Relaxed surfaces of Hg3B2F12 (P63)

Miller indices refer to the conventional cell with roughly a = 6.8 Å, c = 11.7 Å. A slab's termination, or an adsorbate's site, needn't be the most stable one. Unless it was free, the lattice is the bulk crystal's, which may come from another functional.

A (21-30) slab (20 B, 120 F and 30 Hg atoms), relaxed in r2SCAN+rVV10 with the first 76 atoms held:
170
Lattice="11.6937 0 0 0 17.9168 0 0 0 27.2345" pbc="T T F"
F 8.601 10.811 11.298
B 0.179 5.119 11.401
F 4.605 5.119 11.401
B 6.026 5.119 11.401
F 10.452 5.119 11.401
Hg 2.957 10.902 11.354
Hg 8.804 17.253 11.447
F 2.755 17.344 11.503
F 2.755 2.935 11.845
F 6.473 3.911 11.923
F 8.601 15.16 11.948
F 5.136 1.329 11.979
Hg 8.804 2.932 11.952
Hg 2.957 15.066 11.999
F 1.147 8.958 12.14
F 3.771 8.958 12.14
B 11.429 8.958 12.14
F 6.473 6.175 12.186
F 5.136 13.914 12.177
F 5.136 11.632 12.262
F 6.473 16.789 12.31
F 0.627 4.967 12.708
F 10.982 7.842 12.841
F 10.982 10.124 12.755
F 0.627 15.581 12.832
B 5.582 12.798 12.878
F 6.994 12.798 12.878
F 9.618 12.798 12.878
F 10.982 2.51 13.039
Hg 8.804 6.69 13.019
Hg 2.957 0.907 13.065
F 2.755 6.596 13.07
F 0.627 17.845 13.095
F 8.601 0.904 13.172
F 8.601 4.412 13.515
Hg 2.957 4.503 13.571
B 0.179 16.637 13.617
F 4.605 16.637 13.617
B 6.026 16.637 13.617
F 10.452 16.637 13.617
F 2.755 10.945 13.72
Hg 8.804 10.854 13.664
F 2.755 14.453 14.062
F 6.473 15.429 14.139
Hg 2.957 8.667 14.216
F 8.601 8.761 14.165
F 5.136 12.847 14.196
Hg 8.804 14.45 14.169
F 1.147 2.56 14.356
F 3.771 2.56 14.356
B 11.429 2.56 14.356
F 5.136 7.515 14.394
F 6.473 17.693 14.403
F 5.136 5.233 14.479
F 6.473 10.39 14.527
F 0.627 16.485 14.925
F 10.982 3.725 14.972
F 0.627 9.182 15.049
F 10.982 1.443 15.058
B 5.582 6.399 15.095
F 6.994 6.399 15.095
F 9.618 6.399 15.095
Hg 8.804 0.292 15.235
F 2.755 0.198 15.287
F 0.627 11.446 15.312
Hg 2.957 12.425 15.282
F 10.982 14.028 15.255
F 8.601 12.422 15.389
F 8.601 15.93 15.731
B 0.179 10.238 15.834
F 4.605 10.238 15.834
B 6.026 10.238 15.834
F 10.452 10.238 15.834
Hg 2.957 16.021 15.787
F 2.755 4.546 15.937
Hg 8.804 4.455 15.881
F 4.662 8.89 7.516
F 1.128 10.238 7.648
F 5.706 6.854 7.662
F 5.817 12.139 7.83
F 11.688 12.226 7.751
Hg 3.62 10.675 8.079
F 0.002 15.412 8.218
B 5.613 8.024 8.32
F 10.628 10.281 8.341
B 0.156 10.956 8.345
F 6.816 8.729 8.35
F 0.179 17.67 8.426
F 9.299 7.491 8.454
F 2.874 12.548 8.541
F 7.759 11.286 8.731
F 2.515 1.684 8.845
B 6.471 11.801 8.998
B 11.308 16.527 9.026
F 9.935 16.607 9.128
F 2.911 5.708 9.33
Hg 8.876 5.696 9.276
Hg 2.496 17.559 9.286
Hg 1.048 13.658 9.398
F 5.085 7.924 9.598
Hg 8.83 9.284 9.721
F 5.69 10.889 9.707
F 0.586 11.184 9.681
F 2.709 15.419 9.695
Hg 3.023 3.644 9.765
F 8.71 3.773 9.783
F 2.741 9.369 9.774
F 6.687 12.966 9.809
F 4.919 0.161 9.995
F 5.095 2.441 9.957
F 6.453 5.293 10.085
F 10.694 13.729 10.172
F 0.201 16.372 10.288
F 6.903 1.168 10.559
B 5.52 1.264 10.629
F 0.61 4.08 10.574
F 9.551 1.171 10.782
Hg 2.983 7.284 10.834
F 10.988 8.911 10.811
Hg 8.773 13.059 10.768
F 0.636 6.34 10.875
F 8.529 7.427 11.033
F 2.286 12.955 11.293
F 8.133 2.402 15.942
F 2.682 7.93 16.202
F 5.141 6.446 16.424
Hg 8.83 8.073 16.4
F 6.483 9.017 16.359
Hg 2.926 2.298 16.466
F 3.704 14.186 16.452
B 11.367 14.093 16.605
F 6.457 11.277 16.661
F 1.057 14.189 16.676
F 6.048 16.903 16.947
F 4.847 1.629 17.062
F 0.606 10.064 17.15
F 10.766 15.196 17.24
F 10.942 12.916 17.278
F 0.84 2.391 17.426
F 11.537 4.469 17.528
F 8.588 5.988 17.461
Hg 2.983 6.073 17.513
F 2.863 11.584 17.452
Hg 8.87 11.714 17.47
F 8.556 17.855 17.54
F 6.433 4.173 17.554
F 10.932 7.434 17.636
Hg 6.894 1.699 17.836
F 8.758 9.649 17.904
Hg 8.343 15.715 17.948
Hg 3.029 9.662 17.959
F 4.088 16.667 18.107
B 0.624 3.556 18.237
B 5.461 16.747 18.209
F 8.362 13.673 18.389
F 1.912 4.071 18.504
F 8.721 2.809 18.694
F 3.452 7.866 18.78
F 6.026 15.604 18.809
B 6.003 4.401 18.89
F 4.781 5.076 18.893
F 0.969 6.629 18.884
B 11.46 7.333 18.914
F 5.849 17.862 19.016
Hg 9.467 4.682 19.156
F 11.664 3.219 19.404
F 5.842 3.131 19.484
F 6.975 5.119 19.586
F 11.553 8.504 19.573
F 10.509 6.467 19.718

A (10-10) slab (12 B, 72 F and 18 Hg atoms), relaxed in r2SCAN+rVV10 with the first 48 atoms held:
102
Lattice="6.7719 0 0 0 11.6937 0 0 0 31.7061" pbc="T T F"
B 0 5.582 11.943
F 0 6.994 11.943
F 0 9.618 11.943
Hg 2.431 2.957 12.032
F 2.536 8.601 12.049
F 1.284 5.136 12.241
F 5.872 5.136 12.907
F 4.286 10.982 12.935
F 2.102 10.982 13.601
F 0.85 2.755 13.792
Hg 0.955 8.804 13.81
F 3.386 1.147 13.898
F 3.386 3.771 13.898
B 3.386 11.429 13.898
Hg 5.48 2.957 14.004
F 5.412 8.601 14.087
F 6.2 0.627 14.667
F 0.741 6.473 14.765
F 3.771 10.982 15.159
F 2.21 8.601 15.558
Hg 2.247 2.957 15.659
F 5.459 6.473 15.755
B 0 0.179 15.853
F 0 4.605 15.853
B 0 6.026 15.853
F 0 10.452 15.853
F 1.313 0.627 15.951
Hg 4.525 8.804 16.048
F 4.562 2.755 16.148
F 3.001 5.136 16.547
F 6.031 0.627 16.941
F 0.571 6.473 17.039
F 1.36 2.755 17.619
Hg 1.292 8.804 17.702
B 3.386 5.582 17.808
F 3.386 6.994 17.808
F 3.386 9.618 17.808
Hg 5.817 2.957 17.896
F 5.922 8.601 17.914
F 4.67 5.136 18.105
F 2.486 5.136 18.771
F 0.9 10.982 18.799
F 5.488 10.982 19.465
F 4.235 2.755 19.657
Hg 4.341 8.804 19.674
F 0 1.147 19.763
F 0 3.771 19.763
B 0 11.429 19.763
F 0.596 11.066 6.608
F 6.328 9.108 7.305
B 6.553 10.554 7.548
F 5.251 11.079 7.53
F 0.115 3.012 7.938
F 4.1 2.855 8.093
Hg 2.101 2.834 8.219
F 2.233 8.686 8.219
Hg 4.282 8.843 8.162
F 2.811 0.457 8.811
F 4.014 6.323 8.802
F 0.306 10.668 8.847
Hg 5.61 2.935 9.806
F 5.673 8.398 9.841
F 2.002 6.477 9.872
B 3.439 0.127 10.008
F 4.753 0.59 10.033
B 3.314 5.986 9.964
F 3.257 4.563 10.059
F 3.469 10.384 10.107
Hg 1.15 8.781 10.168
F 1.026 2.644 10.44
F 6.378 5.126 10.671
F 2.715 0.625 11.085
F 3.94 6.483 11.097
F 4.714 2.74 11.781
Hg 4.686 8.773 11.878
Hg 2.086 2.926 19.828
F 2.058 8.587 19.926
F 2.832 0.636 20.609
F 4.057 6.472 20.621
F 0.394 10.973 21.035
F 5.746 8.491 21.266
Hg 5.622 2.934 21.538
F 3.303 4.537 21.599
F 3.515 10.41 21.647
B 3.458 0.139 21.742
B 3.333 5.974 21.698
F 2.019 6.437 21.673
F 4.77 0.63 21.834
F 1.099 2.551 21.865
Hg 1.162 8.782 21.901
F 2.758 0.476 22.904
F 6.465 4.821 22.859
F 3.961 6.304 22.895
F 4.539 2.839 23.487
Hg 2.49 2.996 23.544
Hg 4.671 8.681 23.487
F 2.672 8.702 23.613
F 6.657 8.859 23.768
B 0.219 4.707 24.159
F 1.521 5.232 24.176
F 0.444 3.262 24.401
F 6.176 5.219 25.098

A (11-21) slab (24 B, 144 F and 36 Hg atoms), relaxed in r2SCAN+rVV10 with the first 66 atoms held:
204
Lattice="11.7293 0 0 5.8646 12.1741 0 0 0 35.7764" pbc="T T F"
B 11.729 2.021 14.711
F 8.117 7.139 14.856
F 11.435 10.726 14.931
F 3.91 2.951 14.98
F 15.828 10.675 15.107
F 10.544 2.292 15.384
F 1.088 2.245 15.547
F 3.612 0.809 15.697
F 3.91 5.471 15.71
F 10.642 8.273 15.75
F 11.729 6.272 15.942
F 12.915 8.226 15.913
Hg 13.578 10.665 15.869
Hg 6.059 10.622 16.016
B 7.82 7.211 16.214
Hg 9.686 10.571 16.192
B 11.729 7.637 16.337
Hg 13.773 4.424 16.401
F 6.559 6.675 16.459
Hg 5.67 4.373 16.577
F 7.82 8.567 16.606
Hg 9.88 4.33 16.725
F 5.963 1.874 16.827
F 8.811 0.475 16.852
F 8.783 6.532 16.954
F 11.035 0.331 17.346
F 7.82 11.087 17.336
F 7.631 3.932 17.373
F 12.024 3.881 17.55
F 11.729 11.888 17.568
F 11.631 7.702 17.722
B 9.774 0.653 17.84
F 3.804 3.79 17.864
F 13.79 9.875 17.87
B 5.865 1.079 17.963
F 13.982 6.198 18.108
F 9.774 2.009 18.233
F 5.57 9.784 18.184
F 9.963 9.733 18.36
F 4.679 1.35 18.637
F 6.952 1.303 18.8
F 15.342 12.041 18.949
F 9.774 4.529 18.962
F 4.777 7.332 19.002
Hg 7.713 9.723 19.121
F 5.865 5.331 19.194
F 7.05 7.285 19.165
Hg 11.924 9.681 19.268
Hg 15.551 9.63 19.445
B 13.684 6.269 19.466
B 5.865 6.695 19.589
Hg 7.908 3.482 19.653
F 12.423 5.734 19.711
Hg 11.535 3.431 19.83
F 13.684 7.625 19.859
Hg 4.016 3.388 19.977
F 11.827 0.933 20.079
F 8.811 11.707 20.104
F 2.918 5.59 20.206
F 1.766 2.99 20.626
F 13.684 10.146 20.588
F 11.035 11.564 20.599
F 6.159 2.939 20.802
F 5.865 10.947 20.82
F 5.767 6.761 20.975
B 9.774 11.885 21.092
F 11.65 4.731 6.996
F 11.344 2.775 8.159
B 11.582 4.151 8.214
F 2.056 0.54 8.393
F 5.798 0.418 8.811
F 8.578 7.928 8.769
F 12.781 4.367 8.95
F 10.483 4.75 8.965
F 3.884 6.671 9.057
F 10.753 9.984 9.128
F 9.858 0.103 9.185
F 13.041 9.88 9.245
Hg 7.79 0.328 9.359
F 8.045 10.112 9.437
Hg 11.944 0.718 9.51
F 11.789 7.965 9.459
Hg 9.636 12.128 9.635
B 8.027 8.762 9.764
B 11.855 9.385 9.753
Hg 13.749 6.304 10.022
F 6.685 8.397 9.98
Hg 5.64 6.219 10.209
F 8.803 2.479 10.298
F 5.742 3.679 10.256
Hg 9.936 6.508 10.32
F 7.644 5.859 10.793
F 11.018 2.407 10.913
F 8.816 8.534 10.914
F 2.035 0.777 10.98
F 12.001 5.786 11.131
F 11.765 9.543 11.127
F 5.895 1.59 11.205
B 9.705 2.656 11.348
B 5.802 2.967 11.47
F 3.771 5.628 11.458
F 13.789 11.615 11.478
F 17.297 11.746 11.649
F 14.035 8.093 11.664
F 9.667 4.011 11.782
F 9.981 11.469 11.827
F 4.643 3.22 12.209
F 6.929 3.373 12.195
F 9.385 1.823 12.416
F 4.718 9.205 12.533
F 9.76 6.511 12.597
F 5.868 7.217 12.685
F 6.992 9.225 12.674
Hg 7.671 11.637 12.676
Hg 11.945 11.556 12.759
Hg 15.564 11.559 12.942
B 13.709 8.146 13.03
Hg 7.897 5.412 13.142
B 5.828 8.596 13.108
F 12.439 7.594 13.234
Hg 11.494 5.314 13.412
F 13.688 9.5 13.437
Hg 4.033 5.23 13.531
F 2.956 1.417 13.59
F 11.818 2.809 13.562
F 14.666 7.455 13.773
F 5.188 1.266 14.095
F 13.481 4.854 14.143
F 13.701 12.072 14.143
F 11.729 0.641 14.321
F 6.188 4.806 14.333
F 5.751 8.62 14.498
B 3.921 1.588 14.582
F 9.626 4.704 14.62
F 7.929 10.784 14.633
F 9.662 2.824 21.071
F 7.946 8.902 21.106
B 11.724 0.142 21.225
F 11.423 8.732 21.334
F 8.111 5.257 21.388
F 3.915 1.081 21.459
F 15.836 8.769 21.581
F 10.534 0.401 21.902
F 1.093 0.352 22.059
F 3.921 3.614 22.219
F 9.482 11.102 22.212
F 12.902 6.255 22.347
Hg 13.584 8.655 22.265
F 11.653 4.347 22.427
F 10.616 6.394 22.362
Hg 6.083 8.759 22.465
Hg 9.709 8.683 22.645
B 7.807 5.334 22.745
Hg 1.95 2.563 22.835
B 11.728 5.706 22.861
F 6.553 4.811 23.018
F 7.811 6.729 23.118
Hg 5.576 2.442 23.151
Hg 9.788 2.441 23.207
F 14.66 10.568 23.438
F 11.879 11.999 23.437
F 8.783 4.695 23.508
F 7.563 2.049 23.792
F 7.881 9.295 23.764
F 5.202 10.585 23.828
F 11.8 9.743 23.884
F 11.92 2.026 23.997
F 3.613 1.617 24.07
F 13.875 7.809 24.221
F 11.736 5.743 24.253
B 15.657 10.809 24.383
B 11.677 11.08 24.436
F 2.369 4.152 24.647
F 5.581 7.839 24.647
F 9.717 0 24.766
F 10.014 7.799 24.907
F 10.368 11.144 24.947
F 9.679 2.738 25.416
F 5.133 5.137 25.456
Hg 7.726 7.82 25.481
F 15.49 9.993 25.502
F 12.6 11.196 25.466
Hg 11.94 7.856 25.724
F 5.682 1.671 25.795
Hg 3.745 7.38 25.768
B 2.216 4.116 26.041
F 7.324 5.702 25.982
Hg 3.512 0.845 26.125
Hg 7.678 1.387 26.216
Hg 11.29 1.574 26.259
F 12.645 3.744 26.386
B 5.999 5.356 26.514
F 14.212 5.399 26.549
F 8.391 9.729 26.54
F 3.129 3.195 26.597
F 1.385 0.694 26.739
F 13.64 7.989 26.872
F 5.559 6.545 27.182
F 6.149 4.3 27.34
F 10.536 9.29 27.28
F 9.325 0.993 27.352
B 9.34 9.922 27.624
F 9.569 11.332 27.698
F 8.816 9.451 28.773

A (11-22) slab (24 B, 144 F and 36 Hg atoms), relaxed in r2SCAN+rVV10 with the first 69 atoms held:
204
Lattice="11.7293 0 0 0 13.513 0 0 0 32.1479" pbc="T T F"
F 2.946 11.621 13.263
F 9.774 3.232 13.358
F 7.82 9.989 13.358
F 2.061 8.684 13.583
F 0.098 12.985 13.576
F 5.171 11.363 13.709
Hg 7.908 2.049 13.776
F 5.865 3.954 13.776
F 0 10.71 13.776
Hg 11.535 1.957 13.935
F 5.57 8.52 13.866
F 9.963 8.428 14.025
Hg 4.016 1.88 14.068
F 4.777 5.942 14.071
F 7.05 5.857 14.217
B 1.955 4.8 14.265
B 3.91 11.556 14.265
F 0.694 4.221 14.374
B 5.865 5.184 14.488
B 0 11.94 14.488
F 1.766 1.338 14.602
F 6.159 1.246 14.76
F 2.918 3.962 14.82
Hg 7.713 8.235 14.762
Hg 0.194 8.158 14.894
F 9.668 1.082 15.043
F 1.955 6.021 14.973
F 3.91 12.778 14.973
Hg 3.821 8.066 15.053
F 3.612 10.526 15.153
F 10.544 12.041 15.207
F 1.088 11.956 15.353
F 5.767 4.913 15.848
F 8.117 3.36 15.86
F 8.811 9.924 16.193
F 3.91 1.535 16.288
F 1.955 8.292 16.288
F 7.925 6.987 16.514
F 5.963 11.289 16.506
F 11.035 9.666 16.639
Hg 2.043 0.352 16.706
F 0 2.257 16.706
F 5.865 9.014 16.706
F 11.435 6.823 16.796
Hg 5.67 0.26 16.865
Hg 9.88 0.184 16.998
F 10.642 4.246 17.001
F 4.099 6.731 16.955
F 1.186 4.161 17.148
B 7.82 3.103 17.195
B 9.774 9.859 17.195
F 6.559 2.524 17.304
B 0 3.487 17.418
B 5.865 10.243 17.418
F 7.631 13.154 17.532
Hg 1.849 6.538 17.692
F 0.295 13.062 17.69
F 8.783 2.266 17.75
Hg 6.059 6.462 17.824
F 7.82 4.325 17.903
F 9.774 11.081 17.903
Hg 9.686 6.369 17.983
F 3.804 12.898 17.973
F 9.477 8.829 18.083
F 4.679 10.344 18.137
F 6.952 10.259 18.283
F 2.252 1.663 18.79
F 11.631 3.216 18.778
F 2.946 8.227 19.123
F 9.603 6.422 7.364
F 1.999 7.558 7.374
F 11.409 3.219 7.678
F 3.609 3.507 7.741
F 4.236 1.277 7.771
F 4.667 8.319 7.823
F 1.186 9.703 7.762
F 11.468 0.911 7.853
F 1.975 12.558 7.891
F 6.945 8.539 8.024
Hg 7.701 6.04 8.108
F 5.706 5.652 8.157
B 1.407 8.458 8.306
F 5.969 12.609 8.291
B 4.254 2.503 8.422
B 11.516 2.1 8.54
Hg 11.272 5.561 8.477
F 5.592 2.9 8.707
F 0.192 7.896 8.735
B 5.727 8.726 8.675
Hg 3.637 6.412 8.755
F 9.88 11.394 8.835
Hg 0.255 11.915 8.923
Hg 3.944 12.453 8.939
F 1.628 5.259 8.978
F 5.574 10.083 9.002
Hg 7.73 11.734 9.124
F 0.992 2.212 9.255
F 9.338 4.626 9.303
F 2.316 8.545 9.383
F 10.432 2.145 9.452
F 3.629 2.312 9.701
F 5.658 7.947 9.831
F 8.517 7.092 10.155
F 8.826 0.024 10.294
F 2.415 11.707 10.274
F 3.956 4.987 10.446
F 5.928 1 10.634
F 7.969 10.155 10.688
Hg 2.023 3.784 10.837
F 11.071 13.25 10.758
Hg 5.62 3.573 11.03
F 11.526 5.601 10.984
F 6.858 5.751 10.963
F 11.628 10.39 10.952
F 5.809 12.267 11.009
Hg 9.845 3.628 11.187
B 7.971 6.545 11.328
B 9.793 13.367 11.299
F 1.312 7.252 11.412
F 10.822 7.768 11.354
F 4.051 9.498 11.447
B 5.853 0.041 11.641
F 7.583 2.998 11.671
B 0.049 6.819 11.734
Hg 1.922 9.95 11.746
F 0.291 2.918 11.829
Hg 6.066 9.804 11.947
F 8.901 5.758 12.001
F 9.761 1 12.126
F 9.47 12.244 12.069
F 3.772 2.879 12.193
F 7.581 7.607 12.154
Hg 9.789 9.846 12.154
F 4.668 0.221 12.357
F 6.967 0.098 12.467
F 2.248 5.057 12.917
F 11.64 6.511 13.079
F 7.845 6.62 19.239
F 9.75 13.42 19.216
F 2.081 5.225 19.385
F 0.045 7.133 19.514
F 5.855 0.587 19.65
F 5.572 5.122 19.65
F 5.201 7.989 19.559
F 0.119 9.437 19.556
Hg 7.839 12.151 19.574
F 9.934 4.978 19.916
Hg 3.997 12.003 19.928
Hg 11.44 12.124 19.918
F 4.76 2.572 19.981
B 2.001 1.42 20.136
B 3.927 8.146 20.103
F 7.043 2.48 20.161
F 0.741 0.864 20.28
B 11.658 8.32 20.33
B 5.854 1.797 20.375
F 1.689 11.493 20.409
Hg 7.645 4.873 20.633
F 9.543 11.103 20.63
F 6.104 11.309 20.625
F 2.977 0.596 20.694
Hg 0.117 4.689 20.724
F 2.041 2.669 20.834
Hg 3.709 4.627 20.78
F 3.898 9.375 20.818
F 10.377 8.282 20.887
F 3.663 7.104 20.997
F 0.899 8.222 21.337
F 5.722 1.496 21.755
F 7.904 13.253 21.765
F 1.761 4.873 22.025
F 3.829 11.71 22.1
F 10.876 0.084 22.18
F 11.022 2.412 22.153
F 8.459 6.648 22.232
F 5.535 4.791 22.327
F 8.184 3.681 22.354
Hg 1.953 10.246 22.406
Hg 9.502 9.932 22.545
F 11.58 10.626 22.499
F 10.503 5.701 22.713
Hg 5.473 10.213 22.667
B 11.321 1.182 22.858
F 7.449 9.468 22.913
F 0.975 1.143 23.091
B 7.708 12.958 23.118
B 9.431 6.511 23.216
F 6.45 12.368 23.325
F 5.616 6.843 23.414
F 3.576 9.504 23.548
F 4.09 2.623 23.589
Hg 6.412 2.689 23.636
F 3.773 5.49 23.62
B 5.155 5.584 23.56
F 9.926 7.759 23.603
F 8.71 12.095 23.575
F 7.743 0.652 23.845
Hg 2.167 3.252 23.808
Hg 9.843 3.561 24.024
F 10.655 1.302 24.103
F 8.933 5.829 24.332
F 0.307 3.858 24.416
F 5.753 4.874 24.6
F 8 3.079 25.036
